Relaxed structures from a DFT study of a 3-layer stack of MoS2 in AbA BcB AbA stacking; sites lettered from the bottom, anions in capitals

They can include metastable forms, forms that only their symmetry keeps from distorting, and reference structures, such as a clean host or a free molecule. Many lattices were held, and may come from another functional.

A free-standing sheet (3 Mo and 6 S atoms), relaxed in r2SCAN+rVV10:
9
Lattice="2.7463 -1.5856 0 2.7463 1.5856 0 0 0 30" pbc="T T F"
S 0 0 7.222
Mo 1.831 0 8.781
S 0 0 10.339
S 1.831 0 13.442
Mo 3.662 0 15
S 1.831 0 16.558
S 0 0 19.661
Mo 1.831 0 21.219
S 0 0 22.778

A free-standing sheet (3 Mo and 6 S atoms), relaxed in rev-vdW-DF2:
9
Lattice="2.7394 -1.5816 0 2.7394 1.5816 0 0 0 30" pbc="T T F"
S 0 0 7.268
Mo 1.826 0 8.839
S 0 0 10.411
S 1.826 0 13.428
Mo 3.653 0 15
S 1.826 0 16.572
S 0 0 19.589
Mo 1.826 0 21.161
S 0 0 22.732

A free-standing sheet (3 Mo and 6 S atoms), relaxed in LDA:
9
Lattice="2.7023 -1.5602 0 2.7023 1.5602 0 0 0 30" pbc="T T F"
S 0 0 7.436
Mo 1.802 0 8.992
S 0 0 10.552
S 1.802 0 13.442
Mo 3.603 0 15
S 1.802 0 16.558
S 0 0 19.448
Mo 1.802 0 21.008
S 0 0 22.564
